Relaxed point defects in MgHg2CdTe4 (I-42m)

Each is one defect in a periodic cell, named by the atoms that it adds and removes. Nearby atoms may have rearranged, and its site needn't be the most stable one. Unless it was free, the lattice is the bulk crystal's, which may come from another functional.

Sb in place of one Te atom (Cd6Hg12Mg6SbTe23, charge +1), loosely relaxed in r2SCAN+rVV10:
48
Lattice="3.2563 -9.7689 -6.4768 3.2563 9.7689 -6.4768 9.7689 -3.2563 6.4768" pbc="T T T"
Hg 6.526 -3.319 -9.731
Hg 6.255 3.586 -9.247
Hg 9.295 0.528 -9.036
Te 4.846 1.545 -8.053
Te 4.932 -4.923 -8.025
Te 8.093 -1.738 -7.959
Cd 6.628 -6.605 -6.484
Mg 3.301 -3.287 -6.499
Mg 9.814 -3.279 -6.453
Mg 3.295 9.582 -6.452
Cd 6.451 -0.095 -6.388
Cd 12.993 -0.149 -6.388
Mg 9.772 3.265 -6.438
Sb 5.5 -8.782 -5.16
Te 8.223 1.556 -4.955
Te 4.882 4.963 -5.03
Te 14.628 -4.959 -4.881
Te 8.189 -4.885 -4.892
Te 4.761 -1.656 -4.822
Te 11.321 -1.68 -4.793
Hg 6.6 3.332 -3.556
Hg 6.569 -3.208 -3.353
Hg 9.792 -6.519 -3.277
Hg 12.988 -3.35 -3.268
Hg 3.236 0.087 -3.153
Hg 9.717 -0.008 -3.12
Hg 10.188 6.203 -2.784
Te 1.484 -1.655 -1.819
Te 5.027 1.768 -1.822
Te 11.409 -4.941 -1.561
Te 11.431 1.625 -1.627
Te 8.083 4.854 -1.633
Te 11.575 -11.36 -1.48
Te 5 -4.782 -1.525
Te 8.038 -1.613 -1.542
Te 8.268 -8.053 -1.42
Cd 3.217 -3.059 -0.119
Mg 6.367 0.089 -0.097
Cd 9.807 -3.2 -0.034
Mg 13.03 -0.001 -0.032
Cd 9.708 3.181 -0.007
Te 11.495 -8.242 1.544
Te 8.116 -4.837 1.544
Te 4.34 -1.029 1.472
Te 11.43 -1.583 1.566
Te 8.072 1.54 1.581
Hg 9.733 -6.632 3.037
Hg 9.845 0.06 3.193

Sb in place of one Te atom (Cd12Hg24Mg12SbTe47, charge -1), relaxed in r2SCAN+rVV10:
96
Lattice="-9.7689 -9.7689 -6.4768 9.7689 -9.7689 -6.4768 6.5126 -6.5126 12.9537" pbc="T T T"
Sb 1.562 -17.974 -11.571
Hg 0.181 -16.447 -9.855
Te 1.699 -21.16 -8.06
Te -1.62 -17.835 -8.057
Te -4.859 -14.66 -8.062
Te 1.607 -14.693 -8.064
Mg 3.255 -22.788 -6.466
Mg -3.252 -16.277 -6.472
Mg 3.251 -16.283 -6.501
Cd 0.005 -13.026 -6.479
Cd 6.486 -13.047 -6.467
Mg 9.68 -9.851 -6.53
Mg -3.275 -9.785 -6.463
Mg 3.267 -9.764 -6.468
Cd -6.479 -12.996 -6.449
Te 4.875 -21.185 -4.871
Te 1.649 -17.899 -4.896
Te -1.64 -14.669 -4.877
Te 4.842 -14.689 -4.875
Te 1.647 -11.369 -4.879
Te 8.12 -11.416 -4.854
Te -1.666 -8.154 -4.874
Te 4.887 -8.161 -4.878
Te -4.872 -11.355 -4.84
Hg -6.678 -9.593 -3.383
Hg 0.017 -16.282 -3.253
Hg -3.264 -13.004 -3.258
Hg 3.258 -19.53 -3.238
Hg 6.51 -16.277 -3.235
Hg 3.262 -13.018 -3.233
Hg 9.811 -12.977 -3.195
Hg -0.009 -9.762 -3.238
Hg 6.566 -9.719 -3.191
Hg -3.313 -6.539 -3.208
Hg 3.282 -6.51 -3.235
Te 1.613 -21.142 -1.581
Te -1.602 -17.919 -1.592
Te 4.906 -17.926 -1.586
Te -4.895 -14.625 -1.583
Te 1.612 -14.631 -1.584
Te 8.125 -14.626 -1.6
Te -1.606 -11.413 -1.581
Te 4.912 -11.402 -1.595
Te -4.932 -8.16 -1.588
Te 1.609 -8.111 -1.592
Te -1.624 -4.908 -1.598
Cd 3.288 -22.758 0.038
Mg 6.496 -19.555 0.015
Mg 0.005 -19.53 0.007
Cd -3.245 -16.267 0.013
Cd 3.258 -16.285 0.011
Cd 9.747 -16.285 0.003
Mg 0.005 -13.017 0.012
Mg 6.521 -13.017 -0.005
Cd -3.264 -9.756 0.003
Cd 3.262 -9.762 0
Cd 9.767 -9.771 -0.039
Mg 0.004 -6.491 0.001
Te 4.931 -21.153 1.64
Te 1.602 -17.916 1.606
Te 8.125 -17.947 1.6
Te -1.602 -14.621 1.612
Te 4.925 -14.638 1.584
Te 11.396 -14.632 1.583
Te 1.617 -11.403 1.601
Te 8.129 -11.408 1.589
Te -1.607 -8.102 1.585
Te 4.9 -8.11 1.601
Te 1.608 -4.88 1.595
Hg 3.277 -19.547 3.219
Hg 6.514 -16.302 3.241
Hg 13 -16.279 3.233
Hg 3.269 -13.037 3.23
Hg 9.769 -13.015 3.245
Hg -0.012 -9.753 3.238
Hg 6.523 -9.764 3.232
Hg 3.252 -6.488 3.241
Hg 9.745 -19.592 3.264
Hg 0.021 -16.254 3.276
Hg -3.234 -13.002 3.281
Te 4.86 -17.887 4.892
Te 11.365 -17.901 4.884
Te 8.159 -14.677 4.886
Te 14.637 -14.661 4.865
Te 1.674 -14.645 4.894
Te -1.621 -11.353 4.898
Te 4.87 -11.372 4.88
Te 1.647 -8.147 4.886
Cd -0.004 -13.033 6.538
Cd 6.501 -13.036 6.481
Mg 3.267 -9.754 6.476
Te 1.671 -11.352 8.073
Te 8.167 -11.394 8.06
Te 4.873 -8.15 8.074
Hg 6.516 -9.787 9.712
Te 8.132 -8.148 11.341

Sb in place of one Te atom (Cd12Hg24Mg12SbTe47, atomic moments summing to 0.6 μB), relaxed in r2SCAN+rVV10:
96
Lattice="-9.7689 -9.7689 -6.4768 9.7689 -9.7689 -6.4768 6.5126 -6.5126 12.9537" pbc="T T T"
Sb 1.6 -17.955 -11.537
Hg 0.253 -16.388 -9.814
Te -1.591 -17.84 -8.085
Te -4.858 -14.672 -8.069
Te 1.67 -21.206 -8.014
Te 1.615 -14.646 -8.021
Mg -3.239 -16.279 -6.484
Mg 3.258 -16.275 -6.477
Cd -6.475 -13.013 -6.459
Cd 6.507 -13.032 -6.466
Mg -3.289 -9.778 -6.453
Mg 3.266 -9.757 -6.467
Cd -0.029 -12.985 -6.446
Te 4.865 -21.181 -4.869
Te 1.642 -17.892 -4.889
Te -1.654 -14.666 -4.871
Te 4.864 -14.668 -4.868
Te 1.652 -11.356 -4.87
Te 8.157 -11.377 -4.856
Te -1.664 -8.156 -4.88
Te 4.884 -8.155 -4.88
Te -4.908 -11.342 -4.837
Hg -3.276 -12.993 -3.265
Hg -6.751 -9.677 -3.316
Hg 3.248 -19.526 -3.236
Hg 0.006 -16.275 -3.245
Hg 6.515 -16.283 -3.228
Hg 3.254 -13.013 -3.231
Hg 9.803 -13.004 -3.213
Hg -0.01 -9.758 -3.233
Hg 6.544 -9.717 -3.197
Hg -3.297 -6.549 -3.217
Hg 3.271 -6.514 -3.234
Te 1.618 -21.145 -1.577
Te -1.607 -17.924 -1.592
Te 4.896 -17.917 -1.588
Te -4.895 -14.628 -1.596
Te 1.605 -14.624 -1.589
Te 8.122 -14.627 -1.592
Te -1.619 -11.408 -1.593
Te 4.913 -11.399 -1.593
Te -4.963 -8.156 -1.613
Te 1.604 -8.112 -1.592
Te -1.634 -4.9 -1.612
Cd 3.284 -22.759 0.039
Mg 0 -19.531 0.003
Mg 6.476 -19.534 0.026
Cd -3.252 -16.272 -0.004
Cd 3.246 -16.277 0.004
Cd 9.755 -16.286 0.002
Mg -0.009 -13.014 -0.002
Mg 6.512 -13.018 0.005
Cd -3.287 -9.767 -0.015
Cd 3.259 -9.755 -0.005
Cd 9.749 -9.771 -0.007
Mg -0.005 -6.494 -0.015
Te 4.947 -21.169 1.648
Te 1.607 -17.925 1.597
Te 8.125 -17.934 1.604
Te -1.611 -14.627 1.596
Te 4.909 -14.639 1.593
Te 11.398 -14.637 1.603
Te 1.612 -11.408 1.587
Te 8.12 -11.417 1.608
Te -1.634 -8.099 1.56
Te 4.907 -8.113 1.59
Te 1.604 -4.89 1.582
Hg 3.272 -19.554 3.216
Hg 0.017 -16.258 3.243
Hg 6.51 -16.294 3.249
Hg 13.007 -16.289 3.226
Hg 3.265 -13.02 3.224
Hg 6.513 -9.758 3.238
Hg 0.002 -9.729 3.192
Hg 3.26 -6.487 3.228
Hg 9.747 -19.562 3.268
Hg -3.246 -13.02 3.254
Hg 9.769 -13.016 3.263
Te 4.839 -17.875 4.889
Te 11.38 -17.891 4.895
Te 8.157 -14.678 4.887
Te 14.651 -14.665 4.878
Te 1.648 -14.65 4.889
Te 4.857 -11.372 4.887
Te -1.664 -11.309 4.852
Te 1.641 -8.144 4.869
Cd -0.026 -12.958 6.418
Cd 6.497 -13.038 6.471
Mg 3.238 -9.763 6.469
Mg 3.277 -3.282 6.511
Te 8.167 -11.405 8.047
Te 1.629 -11.379 8.084
Te 4.857 -8.154 8.059
Hg 6.502 -9.809 9.665
Te 8.145 -8.184 11.299
Mg 6.464 -6.635 12.824

One Cd vacancy (Cd7Hg16Mg8Te32), relaxed in r2SCAN+rVV10:
63
Lattice="-13.0252 0 0 0 -13.0252 0 19.5378 19.5378 12.9537" pbc="T T T"
Cd -3.247 -9.74 0.005
Mg -6.5 0.028 0.047
Mg -0.094 0.035 0.032
Cd -3.262 -3.207 0.091
Te -8.175 -1.625 1.535
Te -8.139 -8.161 1.629
Te -1.625 -8.086 1.634
Te -4.919 -4.978 1.559
Te 1.623 -4.925 1.567
Te 1.71 1.481 1.601
Te -1.604 -1.602 1.692
Te -4.804 1.586 1.653
Hg 0.433 3.536 2.871
Hg -6.641 -3.39 3.099
Hg -6.466 3.235 3.237
Hg 3.229 -6.532 3.266
Hg 0.265 -3.137 3.27
Hg -3.281 -6.434 3.367
Hg -3.278 -0.058 3.439
Hg 3.307 -0.25 3.453
Te -1.631 -4.732 4.841
Te -5.11 -1.7 4.804
Te 4.858 -4.922 4.909
Te 4.836 1.685 4.856
Te -4.779 4.778 4.926
Te 1.597 4.9 4.976
Te 1.505 -1.493 5.101
Te -1.634 1.007 5.502
Mg 3.22 -3.21 6.404
Mg -3.289 -3.061 6.355
Cd 6.409 0 6.477
Mg 3.22 3.21 6.549
Cd -0.233 6.513 6.477
Cd 6.615 6.513 6.477
Mg 9.736 3.061 6.599
Te -1.634 -1.007 7.452
Te 1.505 1.493 7.853
Te 4.858 4.922 8.045
Te 1.597 8.125 7.977
Te 8.247 8.247 8.028
Te 7.915 1.7 8.149
Te 11.394 4.732 8.113
Te 4.836 11.34 8.098
Hg 9.747 13.084 9.515
Hg 3.307 13.275 9.501
Hg 9.744 6.434 9.587
Hg 13.29 3.137 9.683
Hg 3.229 6.532 9.688
Hg 6.559 9.79 9.716
Hg 6.384 3.39 9.854
Hg 13.458 9.489 10.083
Te 11.4 8.086 11.32
Te 4.886 8.161 11.325
Te 8.222 11.439 11.301
Te 11.421 14.628 11.262
Te 14.649 4.925 11.386
Te 8.106 4.978 11.394
Te 14.735 11.545 11.352
Te 4.85 14.65 11.419
Cd 9.778 9.74 12.948
Mg 6.525 12.997 12.907
Mg 12.931 12.99 12.921
Cd 9.763 16.232 12.862

One interstitial H atom (Cd6HHg12Mg6Te24, charge +1), loosely relaxed in r2SCAN+rVV10:
49
Lattice="3.2563 -9.7689 -6.4768 3.2563 9.7689 -6.4768 9.7689 -3.2563 6.4768" pbc="T T T"
Hg 6.47 -3.32 -9.804
Hg 6.277 3.454 -9.53
Hg 10.169 -0.416 -9.266
Te 4.861 -4.868 -8.066
Te 4.807 1.61 -8.056
Te 8.055 -1.707 -8.044
Cd 6.589 -6.479 -6.525
Mg 9.684 3.235 -6.474
Cd 6.417 6.477 -6.48
Mg 9.711 -3.29 -6.447
Cd 6.499 0.041 -6.438
Cd 13.008 -0.002 -6.432
Te 4.55 -7.905 -5.05
Te 14.642 -4.87 -4.895
Te 4.849 -1.646 -4.902
Te 11.328 -1.649 -4.896
Te 4.85 4.799 -4.883
Te 8.135 -4.886 -4.831
Te 8.143 1.638 -4.844
H 5.426 -8.942 -4.042
Hg 9.849 -6.506 -3.273
Hg 12.98 -3.26 -3.281
Hg 3.228 -0.018 -3.267
Hg 9.729 6.479 -3.293
Hg 6.494 -3.209 -3.244
Hg 9.763 -0.017 -3.201
Hg 6.513 3.244 -3.183
Hg 12.939 3.299 -3.229
Te 11.327 -11.396 -1.638
Te 8.154 -8.056 -1.565
Te 4.889 -4.863 -1.585
Te 11.413 -4.893 -1.589
Te 1.582 -1.61 -1.609
Te 8.102 -1.616 -1.574
Te 4.88 1.572 -1.602
Te 11.397 1.612 -1.588
Te 8.096 4.927 -1.583
Mg 12.902 6.464 -0.111
Mg 13.02 -6.509 -0.015
Cd 9.746 -3.273 0
Mg 6.518 0.02 0
Mg 12.972 -0.025 0.004
Cd 9.743 3.259 -0.018
Te 4.865 -1.627 1.525
Te 11.349 -8.05 1.581
Te 8.068 -4.915 1.553
Te 11.375 -1.628 1.598
Te 8.141 1.592 1.588
Hg 9.773 -0.015 3.262

One interstitial H atom (Cd6HHg12Mg6Te24, atomic moments summing to 0.6 μB), loosely relaxed in r2SCAN+rVV10:
49
Lattice="3.2563 -9.7689 -6.4768 3.2563 9.7689 -6.4768 9.7689 -3.2563 6.4768" pbc="T T T"
Hg 6.498 -3.265 -9.751
Hg 9.841 -0.162 -9.55
Hg 6.383 3.361 -9.538
Te 4.817 -4.832 -8.13
Te 8.086 -1.75 -7.969
Te 4.824 1.606 -8.03
Cd 6.538 -6.421 -6.561
Mg 9.769 3.231 -6.452
Cd 6.494 6.505 -6.455
Mg 9.745 -3.308 -6.419
Cd 6.509 -0.007 -6.433
Cd 13.047 0.002 -6.406
Te 4.482 -7.798 -5.184
Te 14.66 -4.852 -4.897
Te 11.357 -1.652 -4.874
Te 4.829 -1.644 -4.865
Te 8.144 1.648 -4.861
Te 4.855 4.842 -4.884
Te 8.145 -4.913 -4.829
H 5.544 -8.934 -4.174
Hg 9.712 6.449 -3.283
Hg 9.773 -6.568 -3.2
Hg 6.486 -3.257 -3.247
Hg 12.996 -3.274 -3.249
Hg 3.191 -0.026 -3.227
Hg 9.746 -0.019 -3.223
Hg 6.484 3.235 -3.206
Hg 12.976 3.256 -3.235
Te 11.296 -11.416 -1.653
Te 4.919 -4.898 -1.553
Te 11.402 -4.902 -1.588
Te 1.574 -1.63 -1.566
Te 8.097 -1.619 -1.592
Te 4.858 1.587 -1.589
Te 11.39 1.603 -1.584
Te 8.09 4.888 -1.576
Te 8.159 -8.128 -1.512
Mg 12.904 6.503 -0.111
Mg 13.016 -6.505 -0.003
Cd 9.753 -3.256 -0.004
Mg 6.497 -0.003 -0.004
Mg 12.991 -0.005 0.013
Cd 9.754 3.255 0.009
Te 11.402 -8.076 1.626
Te 8.115 -4.908 1.585
Te 4.919 -1.645 1.56
Te 11.385 -1.615 1.603
Te 8.104 1.603 1.582
Hg 9.718 -0.031 3.247

One interstitial H atom (Cd12HHg24Mg12Te48, charge -1), relaxed in r2SCAN+rVV10:
97
Lattice="-9.7689 -9.7689 -6.4768 9.7689 -9.7689 -6.4768 6.5126 -6.5126 12.9537" pbc="T T T"
Te 1.426 -18.092 -11.597
Hg 0.071 -16.388 -9.847
Te 1.608 -14.754 -8.077
Te 1.714 -21.132 -8.027
Te -1.613 -17.806 -8.028
Cd 7.088 -12.439 -6.936
Cd 0.036 -19.484 -6.483
Cd -6.454 -13.024 -6.453
Cd 0.016 -13.024 -6.499
Mg -3.25 -9.788 -6.455
Mg 3.239 -9.743 -6.459
Mg -3.244 -16.235 -6.434
Mg 3.32 -16.211 -6.419
Te 5.061 -14.447 -5.173
Te 4.911 -21.141 -4.88
Te 1.687 -17.846 -4.865
Te 1.662 -11.393 -4.89
Te -1.646 -8.158 -4.882
Te 4.921 -8.194 -4.877
Te -1.624 -14.639 -4.85
Te -4.86 -11.362 -4.838
Te 8.177 -11.359 -4.543
Hg 6.384 -16.132 -3.418
Hg 3.375 -13.15 -3.4
Hg -6.653 -9.674 -3.366
Hg 0.02 -9.771 -3.258
Hg 3.285 -6.544 -3.301
Hg 3.286 -19.514 -3.218
Hg 0.032 -16.263 -3.202
Hg -3.24 -13.006 -3.188
Hg -3.301 -6.528 -3.23
Hg 9.809 -13.081 -3.032
Hg 6.465 -9.737 -3.029
Te 4.865 -24.333 -1.643
Te 1.61 -21.125 -1.614
Te -1.61 -17.902 -1.582
Te 4.946 -17.851 -1.647
Te 8.049 -14.7 -1.562
Te 1.672 -14.587 -1.621
Te 4.811 -11.46 -1.561
Te -1.586 -11.387 -1.571
Te -4.987 -8.124 -1.631
Te 1.626 -8.112 -1.61
Te -1.56 -4.983 -1.635
Te 4.903 -4.924 -1.602
Cd 3.242 -22.743 0.019
Mg 0.023 -19.514 -0.017
Mg 6.482 -19.501 -0.019
Cd 3.293 -16.251 -0.018
Cd 9.725 -16.322 0.015
Mg -6.454 -12.988 0.016
Mg 0.021 -13.03 -0.007
Mg 6.523 -12.985 -0.003
Cd 3.213 -9.77 0.025
Cd -3.269 -9.707 -0.045
Mg 0.03 -6.524 0.018
Te 11.38 -14.589 1.51
Te 4.916 -21.127 1.599
Te 8.115 -17.974 1.624
Te 1.651 -17.911 1.567
Te -1.588 -14.646 1.588
Te 4.924 -14.608 1.597
Te 1.571 -11.406 1.628
Te 8.139 -11.368 1.575
Te -1.629 -8.093 1.594
Te 4.895 -8.111 1.586
Te 1.589 -4.852 1.607
Hg 0.062 -16.264 3.239
Hg 6.525 -16.278 3.227
Hg 12.958 -16.177 3.237
Hg -3.198 -12.993 3.228
Hg 3.259 -13.016 3.234
Hg 9.778 -13.011 3.203
Hg 6.519 -9.748 3.237
Hg 3.236 -6.476 3.209
Hg 9.752 -19.627 3.281
Hg 3.254 -19.541 3.253
Hg -0.04 -9.727 3.272
Te 11.293 -17.84 4.836
Te -1.549 -17.92 4.856
Te 4.87 -17.882 4.884
Te 1.673 -14.661 4.909
Te 8.169 -14.653 4.862
Te -1.641 -11.364 4.926
Te 4.862 -11.354 4.885
Te 1.658 -8.143 4.894
Te 4.875 -4.877 4.902
Cd -0.053 -13.091 6.518
Cd 6.501 -13.035 6.452
Mg 3.266 -9.747 6.507
Cd 6.479 -6.546 6.531
Te 1.623 -11.404 8.045
Te 8.207 -11.409 8.002
Te 4.851 -8.169 8.159
Hg 6.608 -9.823 9.722
H 5.014 -8.013 11.59
Mg 6.108 -6.897 12.671

One interstitial B atom (BCd6Hg12Mg6Te24, charge +3), relaxed in r2SCAN+rVV10:
49
Lattice="3.2563 -9.7689 -6.4768 3.2563 9.7689 -6.4768 9.7689 -3.2563 6.4768" pbc="T T T"
Hg 6.555 -3.239 -9.767
Hg 9.691 -0.084 -9.82
Hg 6.648 3.2 -9.529
Te 8.133 -1.632 -8.088
Te 4.86 1.656 -8.054
Te 4.981 -4.78 -8.006
Mg 9.77 -3.193 -6.546
Cd 6.52 0.012 -6.529
Mg 9.809 3.152 -6.531
Mg 3.322 3.285 -6.485
Cd 6.478 6.503 -6.465
Cd 6.507 -6.542 -6.447
Te 8.098 1.679 -4.953
Te 4.857 -8.125 -4.872
Te 8.266 -4.9 -4.938
Te 14.719 -4.824 -4.863
Te 11.427 -1.704 -4.939
Te 4.802 -1.601 -4.945
Te 4.872 4.87 -4.887
Hg 6.226 -3.576 -3.633
Hg 9.759 -0.02 -3.568
Hg 13.102 -3.198 -3.274
Hg 6.556 3.303 -3.294
Hg 9.489 -6.244 -2.844
Hg 3.532 -0.349 -2.829
Te 11.358 -11.448 -1.577
Te 8.099 -8.257 -1.639
Te 11.532 -4.908 -1.611
Te 4.909 1.698 -1.636
Te 8.077 4.96 -1.646
Te 4.985 -4.845 -1.525
Te 1.489 -1.656 -1.536
Te 8.422 -1.349 -1.352
Te 11.073 1.373 -1.376
Mg 12.994 -12.949 0.037
Cd 9.785 -9.763 0.02
Mg 12.979 -6.605 0.024
Cd 9.753 -3.491 0.015
B 9.761 0.015 0.013
Mg 6.423 0.071 0.004
Cd 9.751 3.513 -0.004
Te 11.087 -1.348 1.367
Te 8.453 1.379 1.386
Te 4.882 -1.606 1.532
Te 7.997 -4.949 1.62
Te 11.493 -8.261 1.657
Hg 10.048 -6.283 2.843
Hg 6.442 -3.18 3.227
Hg 9.822 0.025 3.608

One interstitial B atom (BCd6Hg12Mg6Te24, charge +2, atomic moments summing to 0.5 μB), loosely relaxed in r2SCAN+rVV10:
49
Lattice="3.2563 -9.7689 -6.4768 3.2563 9.7689 -6.4768 9.7689 -3.2563 6.4768" pbc="T T T"
Hg 6.545 -3.266 -9.746
Hg 9.737 -0.03 -9.706
Hg 6.634 3.194 -9.624
Te 8.126 -1.636 -8.071
Te 4.877 1.669 -8.059
Te 4.959 -4.787 -7.978
Mg 9.728 -3.219 -6.505
Cd 6.498 -0.003 -6.503
Cd 6.58 -6.486 -6.43
Mg 16.236 -3.201 -6.403
Cd 12.984 -0.024 -6.449
Mg 3.361 3.265 -6.433
Te 8.104 1.707 -4.959
Te 4.909 -8.143 -4.892
Te 11.422 -1.74 -4.891
Te 4.767 -1.532 -4.874
Te 4.914 4.896 -4.877
Te 8.293 -4.911 -4.84
Te 14.694 -4.812 -4.802
Hg 6.199 -3.562 -3.672
Hg 9.797 0.037 -3.579
Hg 9.892 -6.713 -3.297
Hg 6.532 3.273 -3.229
Hg 13.033 -3.263 -3.133
Hg 3.134 0.016 -3.146
Te 11.355 -11.453 -1.552
Te 8.157 -8.189 -1.632
Te 11.423 -4.988 -1.62
Te 4.946 -4.851 -1.555
Te 4.861 1.659 -1.649
Te 8.082 4.965 -1.618
Te 1.491 -1.615 -1.535
Te 8.448 -1.333 -1.349
Te 11.133 1.386 -1.346
Mg 6.554 -6.574 -0.086
Mg 13.003 -6.515 0.033
Cd 9.731 -3.505 0.008
Cd 3.247 -3.218 -0.015
B 9.815 -0.014 -0.019
Mg 6.414 0.064 -0.018
Cd 9.757 3.508 0.029
Te 11.149 -1.414 1.415
Te 8.409 1.408 1.416
Te 11.477 -8.241 1.606
Te 8.003 -4.963 1.646
Te 4.879 -1.578 1.562
Hg 10.045 -6.318 2.916
Hg 6.443 -3.182 3.225
Hg 9.811 0.019 3.584

One interstitial Na atom (Cd12Hg24Mg12NaTe48, charge +1), relaxed in r2SCAN+rVV10:
97
Lattice="-9.7689 -9.7689 -6.4768 9.7689 -9.7689 -6.4768 6.5126 -6.5126 12.9537" pbc="T T T"
Te 1.607 -17.939 -11.365
Hg -0.062 -16.322 -9.771
Te 1.544 -14.586 -8.178
Te 1.658 -21.181 -8.062
Mg 3.106 -16.16 -6.612
Mg 3.264 -22.786 -6.467
Cd 0.012 -19.532 -6.478
Cd -0.056 -12.993 -6.47
Cd 6.501 -13.049 -6.477
Te 4.882 -21.162 -4.869
Te 1.688 -17.892 -4.873
Te -1.648 -14.707 -4.906
Te 4.845 -14.719 -4.885
Te -4.879 -11.384 -4.887
Te 1.661 -11.403 -4.905
Te 8.139 -11.387 -4.895
Te -1.672 -8.164 -4.882
Te 4.85 -8.192 -4.856
Na 4.905 -17.95 -4.762
Hg -3.305 -13.094 -3.293
Hg 9.826 -12.972 -3.3
Hg 0.054 -9.73 -3.299
Hg -0.005 -16.284 -3.232
Hg 3.241 -13.038 -3.229
Hg -6.519 -9.776 -3.249
Hg 6.516 -9.791 -3.224
Hg -3.249 -6.501 -3.231
Hg 3.247 -6.515 -3.235
Hg 3.115 -19.706 -3.06
Hg 6.669 -16.125 -3.095
Te -1.53 -11.508 -1.711
Te 4.9 -17.919 -1.604
Te 1.605 -14.649 -1.591
Te 4.885 -11.428 -1.6
Te -4.913 -8.119 -1.554
Te 1.599 -8.122 -1.584
Te 8.118 -8.137 -1.589
Te -1.612 -4.902 -1.588
Te 4.889 -4.91 -1.592
Te 8.222 -14.524 -1.509
Cd -3.131 -9.907 -0.152
Mg 6.509 -19.542 -0.001
Cd 3.239 -16.276 0.017
Cd 9.818 -16.306 0.027
Mg 0.012 -13.052 0.017
Mg 6.475 -12.989 0.037
Cd 3.247 -9.777 -0.004
Mg -0.017 -6.516 -0.001
Mg 6.494 -6.529 -0.014
Cd 3.242 -3.264 -0.006
Mg -0.004 -0.015 -0.001
Te 4.873 -21.138 1.571
Te 1.598 -17.927 1.596
Te 8.104 -17.906 1.574
Te -1.619 -14.645 1.59
Te 4.884 -14.631 1.597
Te 11.443 -14.639 1.612
Te 1.598 -11.415 1.589
Te 8.115 -11.386 1.594
Te -1.646 -8.134 1.596
Te 4.891 -8.13 1.585
Te 1.608 -4.922 1.587
Hg 3.231 -19.548 3.242
Hg 9.795 -19.495 3.186
Hg -0.014 -16.287 3.246
Hg 6.484 -16.289 3.236
Hg 9.684 -13.101 3.18
Hg 3.235 -13.02 3.243
Hg -0.002 -9.79 3.243
Hg 6.482 -9.764 3.248
Hg 3.259 -6.519 3.234
Hg 13.043 -16.314 3.251
Hg -3.226 -13.046 3.26
Te 4.824 -17.88 4.874
Te 11.379 -17.902 4.889
Te 1.627 -14.668 4.877
Te 8.123 -14.693 4.898
Te 14.675 -14.681 4.881
Te -1.651 -11.376 4.893
Te 4.85 -11.382 4.881
Te 1.642 -8.169 4.866
Te 8.148 -8.161 4.874
Te 4.849 -4.873 4.894
Te 11.253 -11.494 4.971
Mg 3.229 -16.274 6.471
Mg 9.768 -16.288 6.468
Cd 13.032 -13.089 6.517
Cd -0.007 -13.031 6.476
Cd 6.485 -13.023 6.482
Mg 3.245 -9.777 6.472
Mg 9.716 -9.746 6.518
Cd 6.505 -6.521 6.476
Te 1.644 -11.392 8.069
Te 8.134 -11.392 8.084
Te 4.859 -8.171 8.057
Hg 6.499 -9.764 9.717
Te 8.111 -8.131 11.36

One interstitial Cu atom (Cd6CuHg12Mg6Te24, charge -1), relaxed in r2SCAN+rVV10:
49
Lattice="3.2563 -9.7689 -6.4768 3.2563 9.7689 -6.4768 9.7689 -3.2563 6.4768" pbc="T T T"
Hg 9.64 -0.172 -9.55
Hg 6.549 3.184 -9.624
Te 7.916 -1.884 -8.262
Te 4.897 -4.783 -7.876
Te 4.848 1.743 -7.918
Mg 9.722 -3.113 -6.593
Cd 6.614 -0.07 -6.6
Mg 3.295 -9.67 -6.458
Cd 6.543 -6.458 -6.369
Mg 3.247 -3.218 -6.353
Cd 13.039 0.031 -6.426
Mg 3.363 3.456 -6.245
Te 8.305 -4.824 -4.895
Te 4.892 -1.554 -4.863
Te 11.371 -1.64 -4.895
Te 8.241 1.565 -4.946
Te 5.27 4.919 -4.885
Te 4.946 -8.16 -4.817
Te 14.759 -4.649 -4.781
Hg 2.464 5.551 -4.222
Hg 6.603 -3.213 -3.337
Hg 6.711 3.184 -3.26
Hg 13.094 -3.09 -3.198
Hg 9.852 0.018 -3.214
Hg 13.032 3.233 -3.222
Hg 3.321 0.013 -3.115
Hg 9.756 -6.406 -3.047
Te 5.03 -4.874 -1.676
Te 11.338 -11.448 -1.586
Te 8.116 -8.167 -1.601
Te 1.606 -1.593 -1.558
Te 8.146 -1.575 -1.585
Te 4.94 1.72 -1.576
Te 8.143 4.96 -1.579
Te 11.504 -4.829 -1.54
Te 11.386 1.638 -1.502
Cd 3.453 -3.174 -0.085
Mg 6.542 -6.511 -0.017
Cd 9.774 -3.236 0.018
Mg 6.567 0.088 -0.024
Cd 9.835 3.518 0.124
Cu 10.527 0.863 1.066
Te 8.133 -4.909 1.597
Te 11.41 -1.598 1.622
Te 4.949 -1.469 1.585
Te 8.108 1.713 1.605
Te 11.446 -8.146 1.667
Hg 6.441 -3.26 3.141
Hg 9.756 0.047 3.554

One interstitial Cu atom (Cd6CuHg12Mg6Te24, atomic moments summing to 0.6 μB), loosely relaxed in r2SCAN+rVV10:
49
Lattice="3.2563 -9.7689 -6.4768 3.2563 9.7689 -6.4768 9.7689 -3.2563 6.4768" pbc="T T T"
Hg 9.646 -0.149 -9.535
Te 7.929 -1.886 -8.262
Te 4.938 1.633 -8.042
Te 4.879 -4.825 -7.912
Mg 9.714 -3.098 -6.555
Cd 6.671 -0.078 -6.557
Mg 3.314 -9.669 -6.46
Mg 3.41 3.282 -6.456
Cd 6.566 -6.475 -6.379
Mg 3.244 -3.2 -6.383
Te 5.132 4.83 -4.965
Te 8.262 -4.806 -4.881
Te 14.693 -4.711 -4.881
Te 4.91 -1.574 -4.878
Te 11.384 -1.625 -4.872
Te 8.244 1.606 -4.909
Te 4.953 -8.157 -4.825
Hg 2.647 5.775 -3.989
Hg 6.545 -3.244 -3.276
Hg 3.316 -6.533 -3.206
Hg 13.04 -3.19 -3.197
Hg 9.825 0.007 -3.185
Hg 6.63 3.174 -3.233
Hg 13.054 3.259 -3.203
Hg 9.723 -6.408 -3.084
Hg 3.371 -0.001 -3.139
Te 11.332 -11.455 -1.567
Te 8.111 -8.155 -1.593
Te 4.965 -4.868 -1.607
Te 1.615 -1.559 -1.576
Te 8.133 -1.588 -1.575
Te 8.079 4.994 -1.63
Te 11.452 -4.835 -1.525
Te 11.404 1.636 -1.464
Te 4.954 1.68 -1.541
Mg 6.553 -6.491 -0.004
Cd 9.793 -3.174 0.05
Cd 3.378 -3.14 -0.043
Mg 6.592 0.064 0.022
Cd 9.736 3.505 0.019
Cd 9.776 -9.725 0.051
Cu 10.657 0.962 1.108
Te 8.167 -4.896 1.603
Te 4.93 -1.484 1.605
Te 11.472 -1.531 1.633
Te 8.157 1.712 1.633
Te 11.441 -8.122 1.654
Hg 6.468 -3.261 3.125
Hg 9.727 0.008 3.518
